Relaxed surfaces of Bi3Al5O12 (Ia-3d)

Miller indices refer to the conventional cell with roughly a = 12.2 Å. A slab's termination, or an adsorbate's site, needn't be the most stable one. Unless it was free, the lattice is the bulk crystal's, which may come from another functional.

A (110) slab (40 Al, 24 Bi and 96 O atoms), relaxed in r2SCAN with the first 84 atoms held:
160
Lattice="10.6249 0 0 -3.5416 10.0172 0 0 0 31.8104" pbc="T T F"
O 7.552 1.476 11.568
O 4.844 8.541 11.568
O 2.725 2.345 11.672
O -0.954 7.673 11.672
Bi 2.656 0 12.166
Al 4.427 2.504 12.166
Bi 6.198 5.009 12.166
Al -2.656 7.513 12.166
O 4.844 0.846 12.659
O -3.073 9.171 12.659
O -0.645 4.909 12.764
O 2.416 5.108 12.764
Al 7.969 1.878 13.25
Bi 0.885 3.13 13.25
Bi 0.885 6.887 13.25
Al 4.427 8.139 13.25
O 9.671 1.371 13.358
O 2.725 8.646 13.358
O 4.667 3.698 13.463
O 7.729 6.319 13.463
O 7.729 3.599 13.635
O 4.667 6.419 13.635
O 1.611 1.067 14.23
O 0.16 8.951 14.23
Al 0 0 14.334
Al 5.312 0 14.334
Al -1.771 5.009 14.334
Al 3.542 5.009 14.334
O 6.923 1.067 14.439
O 5.472 8.951 14.439
O 2.416 3.599 15.034
O -0.645 6.419 15.034
O -0.645 3.698 15.206
O 2.416 6.319 15.206
O 4.358 1.371 15.311
O -2.587 8.646 15.311
Al 2.656 1.878 15.419
Bi 6.198 3.13 15.419
Bi 6.198 6.887 15.419
Al -0.885 8.139 15.419
O 4.667 4.909 15.905
O 7.729 5.108 15.905
O 10.156 0.846 16.01
O 2.24 9.171 16.01
Bi 7.969 0 16.503
Al -0.885 2.504 16.503
Bi 0.885 5.009 16.503
Al 2.656 7.513 16.503
O 8.037 2.345 16.996
O 4.358 7.673 16.996
O 2.24 1.476 17.101
O -0.469 8.541 17.101
Bi 4.427 0.626 17.588
Al 4.427 4.383 17.588
Al 7.969 5.635 17.588
Bi -2.656 9.391 17.588
O 5.472 2.947 17.696
O 6.923 7.07 17.696
O 0.16 3.128 17.801
O 1.611 6.889 17.801
O 2.725 4.035 17.973
O -0.954 5.982 17.973
O 6.615 0.63 18.567
O 5.781 9.387 18.567
Al 1.771 2.504 18.672
Al 7.083 2.504 18.672
Al 0 7.513 18.672
Al 5.312 7.513 18.672
O 7.552 4.379 18.777
O 4.844 5.639 18.777
O 0.817 0.973 19.371
O 0.954 9.044 19.371
O 3.382 1.88 19.543
O -1.611 8.137 19.543
O 8.694 2.062 19.648
O 3.702 7.955 19.648
Al 9.739 0.626 19.756
Bi -0.885 4.383 19.756
Bi 2.656 5.635 19.756
Al 2.656 9.391 19.756
O 1.302 3.532 20.243
O 0.469 6.485 20.243
O 6.129 2.664 20.348
O 6.267 7.353 20.348
O 3.134 6.206 7.335
O 1.951 9.331 7.492
Bi 1.264 4.862 7.814
Bi 7.699 0.125 7.941
O -0.977 4.145 7.932
Al 2.433 7.665 7.997
O 0.988 2.382 8.394
O 6.673 3.745 8.531
Bi 4.693 4.763 8.514
O 5.833 6.487 8.481
O 0.926 6.906 8.467
Al 4.615 0.377 8.703
Bi 8.082 5.545 8.688
O 3.599 1.742 8.816
Al -0.591 2.769 8.928
O -1.524 7.975 8.887
O 8.628 1.737 9.149
O 3.765 8.336 9.101
O 6.24 1.029 9.236
O 6.289 9.084 9.206
Al -2.603 9.198 9.219
Al 2.19 2.26 9.726
O 2.202 4.294 9.788
Al -0.074 7.439 9.936
Al 5.384 7.507 9.936
Al 6.976 2.622 9.99
O 0.598 9.247 10.004
O -0.676 5.724 10.052
O 1.412 0.532 10.21
O 4.335 5.919 10.533
O -0.251 2.956 10.739
O 7.902 4.152 10.701
O 5.471 3.122 10.925
O 6.913 6.965 10.887
Al 2.658 5.547 11.014
O 1.67 7.039 11.015
Bi 9.633 0.561 11.149
Al -1.058 4.471 11.144
Bi 2.594 9.36 11.144
Bi 6.179 4.989 20.586
Al 4.455 2.464 20.821
Al 7.946 7.49 20.798
Bi -0.924 10.003 20.845
O 4.035 4.127 21.306
O 8.303 5.802 21.263
O 2.858 9.972 21.369
O 9.687 0.133 21.462
Al 0.915 3.182 21.951
Al 0.86 6.916 21.982
O -0.784 3.694 22.13
O 2.525 6.275 22.138
O 4.12 1.333 22.221
O -2.29 8.524 22.196
O 1.337 1.486 22.273
Bi 4.223 8.213 22.309
Bi 8.362 1.792 22.389
O 0.556 8.659 22.471
Al 5.487 0.024 22.886
Al 3.559 4.882 22.905
Al -1.801 5.121 22.877
O -0.311 6.148 23.028
Al -3.496 9.986 23.136
O 2.024 3.848 23.158
O 4.986 6.069 23.202
O 7.407 3.973 23.27
O 6.135 8.521 23.727
O 9.692 1.296 23.845
O 6.163 1.466 23.785
Al 6 3.149 23.825
Al 6.377 6.852 23.825
O 2.89 8.813 23.758
Bi 2.711 1.904 23.953
O 4.421 3.733 24.063
O 7.985 6.337 24.081
Bi -1.077 8.036 24.096
O -2.041 9.957 24.306

A (110) slab (60 Al, 36 Bi and 144 O atoms), relaxed in r2SCAN with the first 84 atoms held:
240
Lattice="10.6249 0 0 -3.5416 10.0172 0 0 0 40.4855" pbc="T T F"
O 4.667 4.909 15.905
O 7.729 5.108 15.905
O 10.156 0.846 16.01
O 2.24 9.171 16.01
Bi 7.969 0 16.503
Al -0.885 2.504 16.503
Bi 0.885 5.009 16.503
Al 2.656 7.513 16.503
O 8.037 2.345 16.996
O 4.358 7.673 16.996
O 2.24 1.476 17.101
O -0.469 8.541 17.101
Bi 4.427 0.626 17.588
Al 4.427 4.383 17.588
Al 7.969 5.635 17.588
Bi -2.656 9.391 17.588
O 5.472 2.947 17.696
O 6.923 7.07 17.696
O 0.16 3.128 17.801
O 1.611 6.889 17.801
O 2.725 4.035 17.973
O -0.954 5.982 17.973
O 6.615 0.63 18.567
O 5.781 9.387 18.567
Al 1.771 2.504 18.672
Al 7.083 2.504 18.672
Al 0 7.513 18.672
Al 5.312 7.513 18.672
O 7.552 4.379 18.777
O 4.844 5.639 18.777
O 0.817 0.973 19.371
O 0.954 9.044 19.371
O 3.382 1.88 19.543
O -1.611 8.137 19.543
O 8.694 2.062 19.648
O 3.702 7.955 19.648
Al 9.739 0.626 19.756
Bi -0.885 4.383 19.756
Bi 2.656 5.635 19.756
Al 2.656 9.391 19.756
O 1.302 3.532 20.243
O 0.469 6.485 20.243
O 6.129 2.664 20.348
O 6.267 7.353 20.348
Bi 2.656 0 20.841
Al 4.427 2.504 20.841
Bi 6.198 5.009 20.841
Al -2.656 7.513 20.841
O 4.01 4.162 21.334
O 8.385 5.855 21.334
O 9.499 0.099 21.439
O 2.896 9.918 21.439
Bi 7.969 1.878 21.925
Al 0.885 3.13 21.925
Al 0.885 6.887 21.925
Bi 4.427 8.139 21.925
O -0.817 3.637 22.033
O 2.587 6.38 22.033
O 4.187 1.311 22.138
O -2.416 8.707 22.138
O 1.125 1.41 22.31
O 0.645 8.607 22.31
O 7.243 3.942 22.905
O 5.152 6.075 22.905
Al 0 0 23.01
Al 5.312 0 23.01
Al -1.771 5.009 23.01
Al 3.542 5.009 23.01
O 1.931 3.942 23.115
O -0.16 6.075 23.115
O 6.438 1.41 23.709
O 5.958 8.607 23.709
O 9.499 1.311 23.881
O 2.896 8.707 23.881
O 4.496 3.637 23.986
O 7.9 6.38 23.986
Bi 2.656 1.878 24.094
Al 6.198 3.13 24.094
Al 6.198 6.887 24.094
Bi -0.885 8.139 24.094
O 4.187 0.099 24.58
O -2.416 9.918 24.58
O -1.302 4.162 24.685
O 3.073 5.855 24.685
O 3.491 6.081 7.238
O 2.302 9.166 7.218
Bi 1.491 4.625 7.679
Al 2.668 7.52 7.807
Bi 8.06 0.007 7.942
O -0.628 4.117 8.075
O 1.09 6.752 8.08
Al 4.925 0.169 8.374
O 3.763 1.406 8.423
O 6.833 3.6 8.391
O 1.196 2.285 8.547
Bi 4.75 4.699 8.505
Bi 8.149 5.359 8.513
O 6.023 6.358 8.644
O -1.552 7.857 8.551
O 6.451 0.895 9.111
Al -0.349 2.741 9.111
O 3.817 8.178 9.099
O 6.198 9.054 9.137
O 8.822 1.749 9.161
Al -0.017 7.416 9.308
Al 2.437 1.55 9.528
Al -2.717 8.656 9.492
O 2.393 4.641 9.58
O 0.818 8.997 9.603
Al 7.157 2.526 9.877
Al 5.401 7.495 9.956
O -0.543 5.961 10.139
O 1.531 0.101 10.193
O 8.014 4.279 10.545
O 4.523 5.906 10.649
O 7.224 7.441 10.743
O 5.65 3.073 10.844
O -0.17 3.101 10.863
Al 2.787 5.588 10.991
Bi 2.592 9.213 11.017
Al -0.982 4.65 11.133
O 1.949 7.125 11.12
O 2.946 2.17 11.183
Bi 9.668 0.508 11.251
O 7.695 1.543 11.535
O 4.875 8.532 11.58
Al 4.491 2.42 11.992
Bi 6.181 4.902 12.064
O -0.891 7.825 12.059
Al -2.612 7.578 12.317
Bi 2.614 0.014 12.404
O 2.413 4.956 12.646
O 4.852 0.826 12.673
O -0.615 4.922 12.843
O -3.103 9.212 12.806
Bi 0.891 3.215 13.138
Al 7.964 1.915 13.242
Bi 0.877 6.942 13.176
O 4.681 3.685 13.305
Al 4.398 8.13 13.272
O 9.644 1.348 13.375
O 2.723 8.675 13.365
O 7.701 6.312 13.484
O 7.718 3.634 13.594
O 4.617 6.406 13.615
Al 5.335 0.017 14.332
O 1.591 1.095 14.278
Al 3.528 5.008 14.282
O 0.19 8.974 14.301
Al 10.607 0.016 14.401
O 6.932 1.097 14.442
Al -1.777 5.029 14.366
O 5.439 8.939 14.473
O 2.393 3.607 14.945
O -0.646 6.411 15.064
O -0.629 3.67 15.173
O 2.431 6.292 15.222
O 4.368 1.423 15.314
O -2.585 8.642 15.344
Al 2.654 1.912 15.426
Bi 6.195 3.128 15.424
Bi 6.175 6.865 15.41
Al -0.879 8.122 15.437
Bi 7.982 -0.001 25.184
Al -0.871 2.507 25.175
Bi 0.883 5.014 25.174
Al 2.648 7.509 25.171
O 0.833 2.662 25.665
O 0.951 7.359 25.674
O 6.608 3.517 25.779
O 5.773 6.51 25.784
Al 4.464 0.657 26.244
Al -2.691 9.362 26.246
O 3.413 2.093 26.332
Bi 4.416 4.383 26.268
Bi 7.966 5.634 26.263
O -1.636 7.93 26.335
O 8.713 1.873 26.491
O 3.671 8.132 26.506
O 6.162 0.946 26.693
O 6.235 9.066 26.664
O -0.438 5.611 27.188
O 2.229 4.4 27.281
O 1.349 0.602 27.414
Al 1.782 2.542 27.362
Al 7.087 2.527 27.376
Al -0.005 7.453 27.363
Al 5.324 7.521 27.374
O 0.432 9.402 27.413
O 8.05 4.067 28.01
O 4.374 5.971 28.082
O 5.477 3.136 28.205
O 6.894 6.873 28.248
O 0.124 2.874 28.265
O 1.65 7.109 28.32
Bi 9.703 0.829 28.435
Al -0.848 4.352 28.384
Bi 2.64 9.176 28.385
Al 2.649 5.643 28.5
O 2.793 2.281 28.916
O -1.017 7.703 28.912
O 4.781 8.537 28.943
O 7.667 1.655 29.004
Bi -0.905 10 29.193
Al 4.444 2.453 29.474
Bi 6.139 5.013 29.532
Al -2.648 7.498 29.497
O 4.755 0.79 29.989
O -0.675 4.92 30.007
O -3.02 9.136 30.031
O 2.597 5.152 30.189
Al 7.99 1.956 30.746
Al 4.466 8.204 30.66
O 9.655 1.311 30.878
O 4.794 3.52 30.866
O 7.682 6.352 30.892
O 2.761 8.676 30.869
Bi 0.742 3.209 31.026
O 4.89 6.496 30.969
Bi 1.307 6.819 31.221
O 7.689 3.679 31.28
Al -1.563 5.044 31.548
Al 5.308 0.122 31.57
Al -3.498 9.904 31.6
O 6.801 1.152 31.741
Al 3.631 4.958 31.836
O 1.474 1.068 31.926
O 5.587 8.862 31.856
O 0.372 8.968 32.042
O 2.619 3.502 32.421
Al 2.878 1.833 32.529
O -0.532 3.894 32.453
O -0.92 6.504 32.458
Al -1.082 8.19 32.533
O 2.662 6.273 32.61
Bi 6.301 6.925 32.632
O 4.483 1.333 32.806
Bi 6.044 3.023 32.845
O -2.662 8.757 32.794
O 5.081 4.929 32.997

A (210) slab (80 Al, 48 Bi and 192 O atoms), relaxed in r2SCAN with the first 128 atoms held:
320
Lattice="12.2686 0 0 0 27.4333 0 0 0 25.5702" pbc="T T F"
O 7.935 0.321 10.725
O 10.468 14.037 10.725
Al 0 8.23 10.781
Bi 6.134 8.23 10.781
O 1.266 9.48 10.77
Bi 0 21.947 10.781
Al 6.134 21.947 10.781
O 4.868 23.197 10.77
O 5.566 5.916 11.04
O 8.633 7.803 11.037
O 0.569 19.633 11.04
O 9.77 21.52 11.037
O 7.4 10.232 11.146
O 11.002 23.949 11.146
O 11.848 1.356 11.409
O 0.569 6.668 11.416
O 6.555 15.073 11.409
O 5.566 20.385 11.416
Bi 1.534 2.743 11.467
Al 4.601 2.743 11.467
Bi 7.668 2.743 11.467
Al 10.735 2.743 11.467
O 11.848 4.13 11.524
Bi 3.067 6.172 11.467
Al 9.201 6.172 11.467
Al 3.067 9.602 11.467
Al 9.201 9.602 11.467
O 5.566 12.535 11.518
Bi 3.067 13.031 11.467
Al 9.201 13.031 11.467
Al 1.534 16.46 11.467
Bi 4.601 16.46 11.467
Al 7.668 16.46 11.467
Bi 10.735 16.46 11.467
O 6.555 17.847 11.524
Bi 3.067 19.889 11.467
Al 9.201 19.889 11.467
Al 3.067 23.318 11.467
Al 9.201 23.318 11.467
O 0.569 26.252 11.518
Bi 3.067 26.747 11.467
Al 9.201 26.747 11.467
O 11.002 8.971 11.787
O 7.4 22.688 11.787
O 9.77 11.4 11.896
O 0.569 13.287 11.894
O 8.633 25.117 11.896
O 5.566 27.004 11.894
O 7.935 5.166 12.208
O 4.868 9.723 12.163
Bi 0 10.973 12.153
Al 6.134 10.973 12.153
O 10.468 18.883 12.208
O 1.266 23.44 12.163
Al 0 24.69 12.153
Bi 6.134 24.69 12.153
O 3.488 1.668 12.345
O 2.647 15.385 12.345
O 5.714 3.622 12.542
O 0.42 17.338 12.542
O 2.498 11.024 12.648
O 3.636 24.741 12.648
O 10.468 6.183 12.717
O 7.935 19.9 12.717
Al 0 5.487 12.838
Al 6.134 5.487 12.838
O 2.647 8.288 12.823
Al 0 19.203 12.838
Al 6.134 19.203 12.838
O 3.488 22.004 12.823
O 9.622 2.686 12.854
O 8.781 16.402 12.854
O 1.801 4.79 12.96
O 8.633 13.666 13.029
O 4.333 18.507 12.96
O 9.77 27.382 13.029
O 6.555 7.352 13.135
O 11.848 21.068 13.135
O 8.781 9.305 13.332
O 9.622 23.022 13.332
Bi 0 0 13.524
Al 6.134 0 13.524
O 7.4 1.25 13.513
O 4.333 5.807 13.469
Al 0 13.717 13.524
Bi 6.134 13.717 13.524
O 11.002 14.967 13.513
O 1.801 19.524 13.469
O 6.703 11.403 13.783
O 3.636 13.29 13.781
O 11.7 25.119 13.783
O 2.498 27.006 13.781
O 1.266 2.002 13.889
O 4.868 15.719 13.889
Al 3.067 1.372 14.21
Al 9.201 1.372 14.21
Al 3.067 4.801 14.21
Bi 9.201 4.801 14.21
O 0.42 6.843 14.152
Al 1.534 8.23 14.21
Bi 4.601 8.23 14.21
Al 7.668 8.23 14.21
Bi 10.735 8.23 14.21
Al 3.067 11.659 14.21
Bi 9.201 11.659 14.21
O 11.7 12.155 14.159
Al 3.067 15.088 14.21
Al 9.201 15.088 14.21
Al 3.067 18.517 14.21
Bi 9.201 18.517 14.21
O 5.714 20.56 14.152
Bi 1.534 21.947 14.21
Al 4.601 21.947 14.21
Bi 7.668 21.947 14.21
Al 10.735 21.947 14.21
Al 3.067 25.376 14.21
Bi 9.201 25.376 14.21
O 6.703 25.871 14.159
O 11.7 4.305 14.261
O 0.42 9.617 14.268
O 6.703 18.022 14.261
O 5.714 23.334 14.268
O 4.868 0.741 14.531
O 1.266 14.458 14.531
O 3.636 3.17 14.639
O 6.703 5.057 14.637
O 2.498 16.887 14.639
O 11.7 18.774 14.637
O 10.694 22.569 7.324
O 4.605 7.596 7.437
O 7.663 9.105 7.352
O 1.547 21.278 7.438
O 11.133 9.944 7.525
O 3.425 10.899 7.458
O 2.573 25.264 7.48
O 9.986 16.707 7.553
O 6.72 23.832 7.581
O 8.506 2.807 7.653
Bi 6.295 2.747 7.807
Al 6.151 8.251 7.799
Bi 12.04 16.331 7.822
Al 0.037 21.977 7.761
O 4.196 22.226 7.873
Bi 9.79 8.421 8.015
O 9.552 12.231 8.03
Al 5.841 22.459 8
O 3.575 2.395 8.065
O 10.939 3.934 8.104
O 1.854 8.332 8.112
O 2.778 16.26 8.129
O 7.515 17.698 8.062
O 8.797 25.891 8.06
Bi 1.616 10.341 8.326
O 6.795 0.678 8.419
Al 12.149 2.745 8.381
O 11.581 14.344 8.4
Al 6.478 16.347 8.428
Bi 8.993 0.709 8.54
O 5.012 4.467 8.55
Al 3.282 7.463 8.54
O 1.071 18.334 8.457
Al 2.891 21.215 8.517
Bi 4.326 24.997 8.514
Bi 9.336 14.227 8.628
O 6.72 14.713 8.551
Bi 9.345 21.556 8.634
O 11.726 1.148 8.653
Al 10.722 11.145 8.739
Al 7.636 24.786 8.736
O 6.789 6.947 8.842
Al 4.48 10.995 8.808
Bi 7.537 11.033 8.784
Al 2.727 17.888 8.842
O 0.486 23.369 8.813
Al 1.492 24.812 8.76
Bi 10.702 24.941 8.834
Al 3.176 0.98 8.868
Al 9.26 3.917 8.908
Al 3.238 4.058 8.854
O 5.654 9.626 8.921
O 5.636 12.302 8.912
Al 2.988 14.781 8.93
Al 9.211 17.662 8.862
O 3.485 19.551 8.942
O 11.517 20.684 8.855
O 0.333 26.078 8.922
O 1.334 3.437 8.998
O 2.75 5.794 9.027
O 5.156 17.174 9.197
O 6.703 21.552 9.161
O 11.467 7.677 9.34
O 4.326 27.152 9.293
Al 6.172 5.436 9.437
Bi 12.012 5.606 9.449
O 1.829 13.639 9.443
O 7.437 4.148 9.466
O 10.916 17.942 9.538
Bi 6.314 19.055 9.48
Al 12.193 19.116 9.462
O 9.593 9.951 9.611
O 8.774 23.591 9.597
O 11.875 11.9 9.807
O 6.513 25.614 9.825
O 8.633 19.255 9.879
Al 12.225 0.05 10.023
O 1.853 0.721 9.969
O 9.822 5.351 9.978
Al 0.033 13.718 10.043
Al 6.153 13.687 10.011
O 4.355 14.542 9.985
Al 6.179 0.049 10.08
O 9.62 2.621 10.136
O 8.693 16.473 10.09
O 2.745 24.685 10.091
O 3.346 10.921 10.169
O 7.955 13.058 10.222
O 2.487 21.862 10.241
O 3.655 8.076 10.314
O 10.464 26.701 10.251
O 5.651 1.837 10.41
O 0.416 15.673 10.359
O 3.435 3.727 10.641
O 2.653 17.556 10.631
Al 12.264 2.758 14.806
O 7.425 15.335 14.907
Al 6.107 16.45 14.86
O 10.987 1.568 14.965
O 4.229 10.583 15.031
O 1.886 24.336 15.019
Bi 6.256 2.671 15.067
O 8.783 7.104 15.062
Bi 12.17 16.386 15.135
O 9.592 20.928 15.064
O 11.767 22.858 15.278
O 6.55 8.99 15.358
O 9.765 16.6 15.435
O 4.348 25.443 15.432
O 8.669 2.803 15.531
O 1.785 11.728 15.457
O 9.545 13.745 15.463
O 3.489 21.966 15.539
O 2.573 8.109 15.57
Al 6.159 11.018 15.627
Al 12.265 10.967 15.634
Al 0.071 24.622 15.603
Al 6.11 24.634 15.638
O 8.933 27.429 15.605
O 10.491 10.14 15.739
O 8.002 23.94 15.726
O 5.661 12.79 15.79
O 3.575 19.183 15.831
O 2.611 5.301 15.902
O 0.39 26.469 15.877
O 2.655 1.083 16.044
O 3.465 14.842 16.064
Al 6.075 5.519 16.242
Bi 0.136 5.658 16.181
O 7.931 11.054 16.242
Bi 5.961 19.142 16.195
Al 0.072 19.23 16.231
O 1.253 20.603 16.246
O 4.859 6.794 16.277
O 5.275 17.067 16.301
O 10.479 24.94 16.442
O 0.573 3.156 16.465
O 11.254 7.482 16.599
O 8.738 18.858 16.739
O 7.468 21.212 16.729
Bi 4.661 27.226 16.739
O 6.62 1.287 16.794
Bi 3.236 3.36 16.806
O 5.257 4.023 16.792
O 9.82 5.154 16.794
Al 8.904 6.806 16.846
Al 9.105 9.941 16.772
O 11.812 12.348 16.776
Bi 1.322 13.564 16.755
O 11.76 14.992 16.793
Bi 3.137 16.886 16.823
O 0.889 17.783 16.77
Al 3.113 20.772 16.823
Al 9.334 23.657 16.807
O 6.485 26.031 16.763
Al 9.449 3.474 16.931
Al 3.116 7.098 16.907
Al 10.572 13.641 16.911
Al 9.023 17.156 16.925
Al 9.389 20.6 16.854
Al 1.557 27.327 16.903
Al 7.645 27.319 16.918
Al 4.635 13.653 16.959
O 5.598 23.537 17.015
O 0.621 9.94 17.081
Bi 3.248 10.536 17.127
O 11.103 20.04 17.188
Bi 2.881 24.047 17.152
Bi 10.49 27.031 17.182
O 7.353 6.086 17.255
Al 0.345 8.325 17.295
O 5.462 10.397 17.292
Al 6.018 21.947 17.308
O 0.689 23.977 17.273
Bi 7.645 14.182 17.393
O 8.849 8.438 17.535
O 4.822 20.73 17.549
Al 12.05 2.188 17.629
O 1.407 6.975 17.629
O 3.406 12.565 17.61
O 9.726 22.244 17.618
O 2.699 26.212 17.6
Bi 5.926 8.381 17.727
O 8.174 16.18 17.947
Bi 0.224 21.902 17.856
O 10.424 2.537 17.962
O 0.637 0.826 18.081
O 5.581 14.507 18.091
O 2.39 21.825 18.107
O 3.849 8.13 18.154
O 8.721 26.864 18.21
O 9.516 13.476 18.256
